Relaxed structures: amorphous Al0.9Tm0.1O1.5 on 4H-SiC

The learned potential PET-MAD made the insulator by melting and quenching. DFT then relaxed each cell, the stacks only partly.

A periodic stack with two interfaces, and hydrogen caps where the channel is cut (Al40C120H24O78Si120Tm4), relaxed in r2SCAN:
386
Lattice="9.2284 5.328 0 -9.2284 5.328 0 0 0 44.3156" pbc="T T T"
Si -1.557 2.648 0.035
Si 1.547 2.622 0.007
Si -6.169 5.307 0.039
Si 3.049 5.307 0.022
Si -4.644 7.971 0.042
Si 1.517 7.954 0.022
Si 4.599 7.972 0.101
C -0.012 1.763 0.628
C -1.58 4.434 0.611
C 1.508 4.423 0.593
C 4.594 4.424 0.613
C 7.64 4.424 0.553
C -3.081 7.092 0.581
C -0.025 7.084 0.602
C 3.052 7.085 0.648
C 1.504 9.747 0.595
C -4.635 4.418 0.654
C -6.15 7.074 0.681
C 6.129 7.078 0.657
Si 0 1.772 2.508
Si -4.614 4.438 2.53
Si -1.546 4.441 2.501
Si 1.53 4.436 2.496
Si 4.614 4.438 2.51
Si 7.677 4.436 2.48
Si -6.151 7.098 2.535
Si -3.072 7.101 2.498
Si -0.007 7.101 2.5
Si 3.069 7.1 2.531
Si 6.151 7.094 2.527
Si 1.53 9.765 2.503
C -1.538 0.888 3.142
C 1.538 0.888 3.142
C -6.152 3.552 3.142
C -3.076 3.552 3.142
C 0 3.552 3.142
C 3.076 3.552 3.142
C 6.152 3.552 3.142
C -4.614 6.216 3.142
C -1.538 6.216 3.142
C 1.538 6.216 3.142
C 4.614 6.216 3.142
C 0 8.88 3.142
Si -1.538 0.888 5.036
Si 1.538 0.888 5.036
Si -6.152 3.552 5.036
Si -3.076 3.552 5.036
Si 0 3.552 5.036
Si 3.076 3.552 5.036
Si 6.152 3.552 5.036
Si -4.614 6.216 5.036
Si -1.538 6.216 5.036
Si 1.538 6.216 5.036
Si 4.614 6.216 5.036
Si 0 8.88 5.036
C -3.076 1.776 5.666
C 0 1.776 5.666
C 3.076 1.776 5.666
C -7.69 4.44 5.666
C -4.614 4.44 5.666
C -1.538 4.44 5.666
C 1.538 4.44 5.666
C 4.614 4.44 5.666
C 7.69 4.44 5.666
C -3.076 7.104 5.666
C 0 7.104 5.666
C 3.076 7.104 5.666
Si -3.076 1.776 7.554
Si 0 1.776 7.554
Si 3.076 1.776 7.554
Si -7.69 4.44 7.554
Si -4.614 4.44 7.554
Si -1.538 4.44 7.554
Si 1.538 4.44 7.554
Si 4.614 4.44 7.554
Si 7.69 4.44 7.554
Si -3.076 7.104 7.554
Si 0 7.104 7.554
Si 3.076 7.104 7.554
C 0 0 8.178
C -4.614 2.664 8.178
C -1.538 2.664 8.178
C 1.538 2.664 8.178
C 4.614 2.664 8.178
C -6.152 5.328 8.178
C -3.076 5.328 8.178
C 0 5.328 8.178
C 3.076 5.328 8.178
C 6.152 5.328 8.178
C -1.538 7.992 8.178
C 1.538 7.992 8.178
Si 0 0 10.071
Si -4.614 2.664 10.071
Si -1.538 2.664 10.071
Si 1.538 2.664 10.071
Si 4.614 2.664 10.071
Si -6.152 5.328 10.071
Si -3.076 5.328 10.071
Si 0 5.328 10.071
Si 3.076 5.328 10.071
Si 6.152 5.328 10.071
Si -1.538 7.992 10.071
Si 1.538 7.992 10.071
C -3.076 1.776 10.702
C 0 1.776 10.702
C 3.076 1.776 10.702
C -7.69 4.44 10.702
C -4.614 4.44 10.702
C -1.538 4.44 10.702
C 1.538 4.44 10.702
C 4.614 4.44 10.702
C 7.69 4.44 10.702
C -3.076 7.104 10.702
C 0 7.104 10.702
C 3.076 7.104 10.702
H -3.076 1.776 11.772
H 0 1.776 11.772
H 3.076 1.776 11.772
H -7.69 4.44 11.772
H -4.614 4.44 11.772
H -1.538 4.44 11.772
H 1.538 4.44 11.772
H 4.614 4.44 11.772
H 7.69 4.44 11.772
H -3.076 7.104 11.772
H 0 7.104 11.772
H 3.076 7.104 11.772
H -3.076 1.776 15.632
H 0 1.776 15.632
H 3.076 1.776 15.632
H -7.69 4.44 15.632
H -4.614 4.44 15.632
H -1.538 4.44 15.632
H 1.538 4.44 15.632
H 4.614 4.44 15.632
H 7.69 4.44 15.632
H -3.076 7.104 15.632
H 0 7.104 15.632
H 3.076 7.104 15.632
C -3.076 1.776 16.702
C 0 1.776 16.702
C 3.076 1.776 16.702
C -7.69 4.44 16.702
C -4.614 4.44 16.702
C -1.538 4.44 16.702
C 1.538 4.44 16.702
C 4.614 4.44 16.702
C 7.69 4.44 16.702
C -3.076 7.104 16.702
C 0 7.104 16.702
C 3.076 7.104 16.702
Si 0 0 17.333
Si -4.614 2.664 17.333
Si -1.538 2.664 17.333
Si 1.538 2.664 17.333
Si 4.614 2.664 17.333
Si -6.152 5.328 17.333
Si -3.076 5.328 17.333
Si 0 5.328 17.333
Si 3.076 5.328 17.333
Si 6.152 5.328 17.333
Si -1.538 7.992 17.333
Si 1.538 7.992 17.333
C 0 0 19.227
C -4.614 2.664 19.227
C -1.538 2.664 19.227
C 1.538 2.664 19.227
C 4.614 2.664 19.227
C -6.152 5.328 19.227
C -3.076 5.328 19.227
C 0 5.328 19.227
C 3.076 5.328 19.227
C 6.152 5.328 19.227
C -1.538 7.992 19.227
C 1.538 7.992 19.227
Si -3.076 1.776 19.85
Si 0 1.776 19.85
Si 3.076 1.776 19.85
Si -7.69 4.44 19.85
Si -4.614 4.44 19.85
Si -1.538 4.44 19.85
Si 1.538 4.44 19.85
Si 4.614 4.44 19.85
Si 7.69 4.44 19.85
Si -3.076 7.104 19.85
Si 0 7.104 19.85
Si 3.076 7.104 19.85
C -3.076 1.776 21.738
C 0 1.776 21.738
C 3.076 1.776 21.738
C -7.69 4.44 21.738
C -4.614 4.44 21.738
C -1.538 4.44 21.738
C 1.538 4.44 21.738
C 4.614 4.44 21.738
C 7.69 4.44 21.738
C -3.076 7.104 21.738
C 0 7.104 21.738
C 3.076 7.104 21.738
Si -1.538 0.888 22.369
Si 1.538 0.888 22.369
Si -6.152 3.552 22.369
Si -3.076 3.552 22.369
Si 0 3.552 22.369
Si 3.076 3.552 22.369
Si 6.152 3.552 22.369
Si -4.614 6.216 22.369
Si -1.538 6.216 22.369
Si 1.538 6.216 22.369
Si 4.614 6.216 22.369
Si 0 8.88 22.369
C -1.538 0.888 24.262
C 1.538 0.888 24.262
C -6.152 3.552 24.262
C -3.076 3.552 24.262
C 0 3.552 24.262
C 3.076 3.552 24.262
C 6.152 3.552 24.262
C -4.614 6.216 24.262
C -1.538 6.216 24.262
C 1.538 6.216 24.262
C 4.614 6.216 24.262
C 0 8.88 24.262
Si -3.072 1.78 24.898
Si 0.004 1.771 24.901
Si 3.076 1.784 24.865
Si -4.615 4.438 24.881
Si 1.552 4.439 24.876
Si 4.632 4.45 24.939
Si -1.538 4.453 24.87
Si -3.075 7.116 24.905
Si 0.002 7.106 24.89
Si 3.084 7.098 24.894
Si -1.539 9.761 24.923
Si 1.54 9.761 24.872
C 3.079 1.803 26.716
C 1.589 4.443 26.745
C -1.521 4.505 26.74
C 1.558 9.751 26.744
C -3.04 1.82 26.779
C 0.012 1.773 26.832
C -4.617 4.449 26.757
C -3.071 7.14 26.819
C 0.029 7.114 26.78
C 3.117 7.096 26.788
C 4.685 4.481 26.906
C -1.517 9.752 26.853
Si -6.161 5.356 27.333
Si -4.583 2.686 27.422
Si 1.565 2.683 27.375
Si 4.585 2.675 27.427
Si -1.523 2.757 27.35
Si -3.102 5.348 27.352
Si 0.062 5.331 27.355
Si 3.113 5.337 27.442
Si 1.593 7.976 27.36
Si 0.039 10.612 27.401
Si -1.5 7.966 27.481
Si 6.267 5.431 27.557
O -6.278 5.509 28.93
O -4.546 2.658 29.022
O -1.487 3.036 28.978
O 0.201 5.244 28.97
O -3.251 5.471 28.985
O 1.628 7.876 29.026
O 4.291 2.577 29.06
O 1.56 2.748 29.072
O 3.041 5.267 29.118
O 6.605 5.744 29.144
O 0.175 10.426 29.055
O -1.362 7.794 29.175
Al -1.925 1.728 30.117
Al 3.064 3.494 30.064
Al -0.052 3.87 30.127
Al -5.004 6.121 30.102
Al -2.16 6.334 30.077
Al 0.454 8.745 30.113
Al 1.166 0.919 30.204
Al 1.999 6.4 30.278
Al -4.66 2.977 30.708
O -0.226 2.014 30.753
O -1.169 5.155 31.041
O -3.558 6.856 31.01
O -5.136 4.617 31.069
O 1.717 4.556 31.061
O -6.549 6.726 31.079
O 0.563 7.231 31.119
O 1.142 9.973 31.211
O -2.987 2.447 31.353
O 3.265 7.251 31.387
O 4.049 3.553 31.615
Al -6.653 5.106 32.201
Al -0.511 6.325 32.228
Al 2.78 4.39 32.537
Al -3.834 7.833 32.453
O -1.686 7.573 32.701
Al -2.443 2.903 33.091
O -5.79 3.925 33.325
O 3.715 5.594 33.314
Al 3.484 7.405 33.293
O -2.836 4.536 33.427
O 0.514 5.622 33.436
O -4.835 6.625 33.51
O -7.579 6.028 33.642
O -0.772 2.669 33.723
O 5.861 3.787 33.68
O 2.113 3.396 33.793
O 5.394 7.293 33.844
Al -1.552 8.848 33.947
Al -4.403 4.88 33.971
O 7.988 5.234 34.035
Al 5.309 5.442 34.105
Al 2.839 1.851 34.241
Al 0.466 3.845 34.474
Al 0.033 1.013 34.56
Al 0.853 6.655 34.934
O 2.522 7.286 34.876
O -0.333 8.075 35.113
O -4.583 4.469 35.725
O 0.601 2.468 35.755
O 0.521 5.118 35.761
O 5.083 5.618 35.801
O -6.027 6.979 35.952
O -8.728 5.408 36.218
Tm 4.364 7.627 36.284
Al -0.332 9.197 36.611
Al -5.069 5.723 36.816
Al 1.608 1.371 36.904
O -1.986 9.456 37.041
Al 5.89 5.144 37.291
Tm 0.131 4.142 37.6
O 0.676 8.368 37.818
O -6.461 5.552 37.882
O -3.807 6.278 37.91
O 5.987 6.795 37.913
O -0.894 6.09 37.961
O 3.366 7.62 38.132
O 4.429 4.568 38.19
O 1.563 2.58 38.258
O -2.042 3.828 38.272
O 1.706 5.569 38.419
Al -2.377 5.536 38.644
Al 0.485 6.837 38.634
Al 3.404 5.938 38.789
Tm 4.348 2.578 38.983
Tm 2.123 9.327 39.127
Al -2.569 2.43 39.199
Al 1.373 2.885 40.01
O 0.057 3.991 40.061
O -1.648 1.269 40.377
O -2.167 5.944 40.396
O 0.363 6.846 40.436
O 0.222 9.459 40.382
O 3.911 5.946 40.511
O 1.381 1.199 40.583
O -3.424 3.11 40.624
O 3.013 3.22 40.621
O -3.634 8.546 40.552
O -4.885 6.114 40.708
O 3.181 8.676 40.812
Al -0.166 0.408 40.994
Al -0.535 5.345 40.989
Al -4.68 4.338 41.539
Al 4.358 4.348 41.504
Al -3.328 6.953 41.469
Al 0.071 8.195 41.59
Al -2.817 1.802 41.739
Al -6.329 6.873 41.725
Al 3.181 7.121 41.753
O -1.478 7.866 42.547
O -3.368 5.386 42.638
O 5.897 5.505 42.56
O 1.751 2.471 42.745
O 4.562 2.66 42.682
O -6.06 5.331 42.714
O -0.15 5.286 42.659
O 3.187 5.424 42.694
O 1.546 7.803 42.659
O 4.57 7.964 42.738
O -0.133 10.56 42.669
O -1.66 2.569 42.754
Si 6.096 5.339 44.244
Si -1.545 7.966 44.239
Si -3.129 5.308 44.288
Si -0.047 5.293 44.261
Si 9.184 5.327 44.281

A periodic stack with two interfaces, and hydrogen caps where the channel is cut (Al40C120H24O78Si120Tm4), relaxed in r2SCAN:
386
Lattice="9.2284 5.328 0 -9.2284 5.328 0 0 0 44.4798" pbc="T T T"
Si 1.554 2.639 0.021
Si -3.051 5.324 0.042
Si 0.015 5.33 -0.003
Si -4.606 7.955 0.008
Si -1.518 8.001 -0.003
Si 0.008 0.033 0.059
Si -1.521 2.693 0.103
C 4.645 4.428 0.533
C 3.093 7.065 0.525
C -3.073 1.78 0.622
C -7.685 4.438 0.611
C -4.608 4.429 0.609
C 1.557 4.423 0.591
C -6.136 7.088 0.643
C -3.063 7.111 0.622
C 0.012 7.106 0.616
C -1.52 9.776 0.623
C 0.02 1.79 0.675
C -1.52 4.464 0.669
Si 0.008 1.779 2.541
Si -4.616 4.435 2.505
Si -1.535 4.448 2.534
Si 1.544 4.438 2.497
Si 4.62 4.439 2.479
Si 7.693 4.441 2.512
Si -6.148 7.099 2.522
Si -3.075 7.107 2.515
Si 0.002 7.105 2.503
Si 3.08 7.09 2.468
Si 6.147 7.102 2.508
Si 1.539 9.766 2.508
C -1.538 0.888 3.142
C 1.538 0.888 3.142
C -6.152 3.552 3.142
C -3.076 3.552 3.142
C 0 3.552 3.142
C 3.076 3.552 3.142
C 6.152 3.552 3.142
C -4.614 6.216 3.142
C -1.538 6.216 3.142
C 1.538 6.216 3.142
C 4.614 6.216 3.142
C 0 8.88 3.142
Si -1.538 0.888 5.036
Si 1.538 0.888 5.036
Si -6.152 3.552 5.036
Si -3.076 3.552 5.036
Si 0 3.552 5.036
Si 3.076 3.552 5.036
Si 6.152 3.552 5.036
Si -4.614 6.216 5.036
Si -1.538 6.216 5.036
Si 1.538 6.216 5.036
Si 4.614 6.216 5.036
Si 0 8.88 5.036
C -3.076 1.776 5.666
C 0 1.776 5.666
C 3.076 1.776 5.666
C -7.69 4.44 5.666
C -4.614 4.44 5.666
C -1.538 4.44 5.666
C 1.538 4.44 5.666
C 4.614 4.44 5.666
C 7.69 4.44 5.666
C -3.076 7.104 5.666
C 0 7.104 5.666
C 3.076 7.104 5.666
Si -3.076 1.776 7.554
Si 0 1.776 7.554
Si 3.076 1.776 7.554
Si -7.69 4.44 7.554
Si -4.614 4.44 7.554
Si -1.538 4.44 7.554
Si 1.538 4.44 7.554
Si 4.614 4.44 7.554
Si 7.69 4.44 7.554
Si -3.076 7.104 7.554
Si 0 7.104 7.554
Si 3.076 7.104 7.554
C 0 0 8.178
C -4.614 2.664 8.178
C -1.538 2.664 8.178
C 1.538 2.664 8.178
C 4.614 2.664 8.178
C -6.152 5.328 8.178
C -3.076 5.328 8.178
C 0 5.328 8.178
C 3.076 5.328 8.178
C 6.152 5.328 8.178
C -1.538 7.992 8.178
C 1.538 7.992 8.178
Si 0 0 10.071
Si -4.614 2.664 10.071
Si -1.538 2.664 10.071
Si 1.538 2.664 10.071
Si 4.614 2.664 10.071
Si -6.152 5.328 10.071
Si -3.076 5.328 10.071
Si 0 5.328 10.071
Si 3.076 5.328 10.071
Si 6.152 5.328 10.071
Si -1.538 7.992 10.071
Si 1.538 7.992 10.071
C -3.076 1.776 10.702
C 0 1.776 10.702
C 3.076 1.776 10.702
C -7.69 4.44 10.702
C -4.614 4.44 10.702
C -1.538 4.44 10.702
C 1.538 4.44 10.702
C 4.614 4.44 10.702
C 7.69 4.44 10.702
C -3.076 7.104 10.702
C 0 7.104 10.702
C 3.076 7.104 10.702
H -3.076 1.776 11.772
H 0 1.776 11.772
H 3.076 1.776 11.772
H -7.69 4.44 11.772
H -4.614 4.44 11.772
H -1.538 4.44 11.772
H 1.538 4.44 11.772
H 4.614 4.44 11.772
H 7.69 4.44 11.772
H -3.076 7.104 11.772
H 0 7.104 11.772
H 3.076 7.104 11.772
H -3.076 1.776 15.632
H 0 1.776 15.632
H 3.076 1.776 15.632
H -7.69 4.44 15.632
H -4.614 4.44 15.632
H -1.538 4.44 15.632
H 1.538 4.44 15.632
H 4.614 4.44 15.632
H 7.69 4.44 15.632
H -3.076 7.104 15.632
H 0 7.104 15.632
H 3.076 7.104 15.632
C -3.076 1.776 16.702
C 0 1.776 16.702
C 3.076 1.776 16.702
C -7.69 4.44 16.702
C -4.614 4.44 16.702
C -1.538 4.44 16.702
C 1.538 4.44 16.702
C 4.614 4.44 16.702
C 7.69 4.44 16.702
C -3.076 7.104 16.702
C 0 7.104 16.702
C 3.076 7.104 16.702
Si 0 0 17.333
Si -4.614 2.664 17.333
Si -1.538 2.664 17.333
Si 1.538 2.664 17.333
Si 4.614 2.664 17.333
Si -6.152 5.328 17.333
Si -3.076 5.328 17.333
Si 0 5.328 17.333
Si 3.076 5.328 17.333
Si 6.152 5.328 17.333
Si -1.538 7.992 17.333
Si 1.538 7.992 17.333
C 0 0 19.227
C -4.614 2.664 19.227
C -1.538 2.664 19.227
C 1.538 2.664 19.227
C 4.614 2.664 19.227
C -6.152 5.328 19.227
C -3.076 5.328 19.227
C 0 5.328 19.227
C 3.076 5.328 19.227
C 6.152 5.328 19.227
C -1.538 7.992 19.227
C 1.538 7.992 19.227
Si -3.076 1.776 19.85
Si 0 1.776 19.85
Si 3.076 1.776 19.85
Si -7.69 4.44 19.85
Si -4.614 4.44 19.85
Si -1.538 4.44 19.85
Si 1.538 4.44 19.85
Si 4.614 4.44 19.85
Si 7.69 4.44 19.85
Si -3.076 7.104 19.85
Si 0 7.104 19.85
Si 3.076 7.104 19.85
C -3.076 1.776 21.738
C 0 1.776 21.738
C 3.076 1.776 21.738
C -7.69 4.44 21.738
C -4.614 4.44 21.738
C -1.538 4.44 21.738
C 1.538 4.44 21.738
C 4.614 4.44 21.738
C 7.69 4.44 21.738
C -3.076 7.104 21.738
C 0 7.104 21.738
C 3.076 7.104 21.738
Si -1.538 0.888 22.369
Si 1.538 0.888 22.369
Si -6.152 3.552 22.369
Si -3.076 3.552 22.369
Si 0 3.552 22.369
Si 3.076 3.552 22.369
Si 6.152 3.552 22.369
Si -4.614 6.216 22.369
Si -1.538 6.216 22.369
Si 1.538 6.216 22.369
Si 4.614 6.216 22.369
Si 0 8.88 22.369
C -1.538 0.888 24.262
C 1.538 0.888 24.262
C -6.152 3.552 24.262
C -3.076 3.552 24.262
C 0 3.552 24.262
C 3.076 3.552 24.262
C 6.152 3.552 24.262
C -4.614 6.216 24.262
C -1.538 6.216 24.262
C 1.538 6.216 24.262
C 4.614 6.216 24.262
C 0 8.88 24.262
Si -0.01 1.774 24.855
Si 3.073 1.783 24.886
Si -7.682 4.441 24.858
Si -4.61 4.446 24.892
Si -1.54 4.43 24.939
Si 1.529 4.436 24.9
Si 4.613 4.438 24.876
Si -0.001 7.098 24.934
Si 3.076 7.109 24.858
Si 6.145 7.098 24.881
Si -1.557 9.756 24.915
Si -3.064 7.113 24.958
C -0.04 1.753 26.712
C -7.679 4.448 26.716
C 4.589 4.439 26.73
C 3.074 7.122 26.716
C 3.055 1.798 26.766
C 1.506 4.424 26.807
C 7.648 4.428 26.848
C -4.611 4.461 26.777
C 6.109 7.086 26.76
C -1.55 4.401 26.902
C -3.049 7.13 26.935
C 0.02 7.094 26.883
Si -4.637 2.681 27.341
Si 3.059 5.353 27.327
Si -0.001 10.637 27.256
Si -1.585 2.555 27.431
Si 1.479 2.619 27.353
Si 6.064 5.321 27.44
Si -6.154 5.365 27.373
Si 1.595 8.02 27.361
Si 4.572 2.705 27.453
Si -3.084 5.328 27.5
Si -0.004 5.303 27.527
Si -1.455 8.02 27.629
O -9.132 5.272 28.89
O 3.079 5.473 28.922
O 1.127 2.512 28.986
O -6.075 5.479 28.986
O 4.598 7.992 29.001
O 1.778 8.257 28.998
O -1.686 2.089 29.053
O 4.431 2.888 29.061
O 5.759 5.386 29.096
O 0.001 5.196 29.205
O -3.159 5.345 29.155
O -1.06 8.124 29.3
Al 4.046 4.404 29.938
Al -0.116 1.391 29.98
Al -4.701 5.498 30.03
Al 5.754 6.968 29.956
Al 0.407 9.141 29.997
Al 0.872 3.931 30.072
Al 3.08 8.029 30.364
O 2.406 4.034 30.811
O -0.193 2.887 31.039
O -5.27 4.148 31.088
O 4.138 6.784 31.142
O -8.966 5.377 31.202
Tm -1.639 6.288 31.283
O 1.455 8.335 31.335
O -4.087 6.482 31.365
O -2.715 1.902 31.534
O 4.82 4.274 31.533
Al -1.576 3.133 32.098
Al -4.016 8.021 32.138
O -2.649 4.556 32.157
O -0.155 5.305 32.55
O -2.297 8.13 32.494
Al -4.404 4.491 32.603
Al 5.12 6.73 32.737
Tm 2.828 4.372 32.785
Tm 1.38 9.835 32.808
O 4.178 2.842 33.55
O -5.774 5.251 33.469
Al 7.055 4.211 33.628
O -0.883 2.862 33.716
O -4.262 2.999 33.694
O 3.746 6.001 33.717
O 6.588 5.978 33.745
O -0.463 9.489 33.928
Al -0.128 4.49 34.122
O 1.589 4.167 34.585
Al -1.634 1.698 34.849
O 6.172 3.778 35.109
O -7.601 4.603 35.23
Al -6.128 5.463 35.181
Al 4.522 2.879 35.269
Al 3.116 5.981 35.346
Al -4.167 2.994 35.501
O -0.926 5.268 35.542
Al -0.004 9.619 35.622
O 3.002 1.844 35.651
O 1.632 6.734 35.757
O -2.461 2.946 35.853
O -4.823 4.566 36.047
O 3.643 4.357 36.13
O 8.314 5.804 36.051
Al 1.934 3.205 36.151
O 0.152 2.886 36.295
O 4.477 6.795 36.29
O -3.615 7.079 36.29
Al 0.096 6.452 36.438
O -0.73 8.156 36.534
Al -2.508 8.406 36.613
Al -1.287 4.016 36.962
Al -4.15 5.71 37.261
Al -0.185 1.508 37.36
Al 4.532 5.409 37.52
O 0.147 5.276 37.814
O 5.86 4.017 37.873
O 2.083 3.18 38.011
O -2.698 4.982 38.027
O 1.053 0.716 38.163
O -1.449 2.488 38.165
O -5.28 6.259 38.37
O 3.097 5.683 38.499
Al 1.628 4.746 38.655
Al 2.424 1.552 38.857
O 5.494 6.001 39.23
Al -2.505 1.895 39.386
Al 5.806 4.208 39.66
Al -2.854 5.176 39.816
O -3.249 3.203 40.365
O 1.591 4.911 40.43
O 4.341 3.928 40.545
O -2.76 6.94 40.515
O -1.884 9.537 40.536
O 2.448 1.914 40.637
O -1.247 4.676 40.58
O 3.072 8.079 40.577
O -1.37 1.568 40.703
O -4.47 5.23 40.711
Tm 3.545 5.973 40.692
O 0.117 7.307 40.685
O -8.13 4.797 40.806
Al 0.168 5.573 41.204
Al -1.464 7.935 41.16
Al 1.449 8.504 41.175
Al -4.847 3.645 41.338
Al -1.72 3.19 41.424
Al 3.086 3.25 41.771
Al 7.816 5.486 41.783
Al -7.571 6.093 41.861
Al -3.966 6.455 41.854
O 3.108 4.954 42.689
O 1.699 2.488 42.84
O -4.545 2.716 42.773
O -6.192 5.344 42.81
O 6.379 5.435 42.79
O -4.721 7.785 42.77
O 1.545 8.005 42.829
O 0.011 0.242 42.877
O 0.048 5.332 42.869
O -3.068 5.393 42.893
O -1.572 8.081 42.853
O -1.442 2.762 42.991
Si -4.592 2.663 44.417
Si 3.087 5.261 44.355
Si 6.203 5.351 44.415
Si 1.543 7.984 44.433
Si -6.145 5.311 44.473
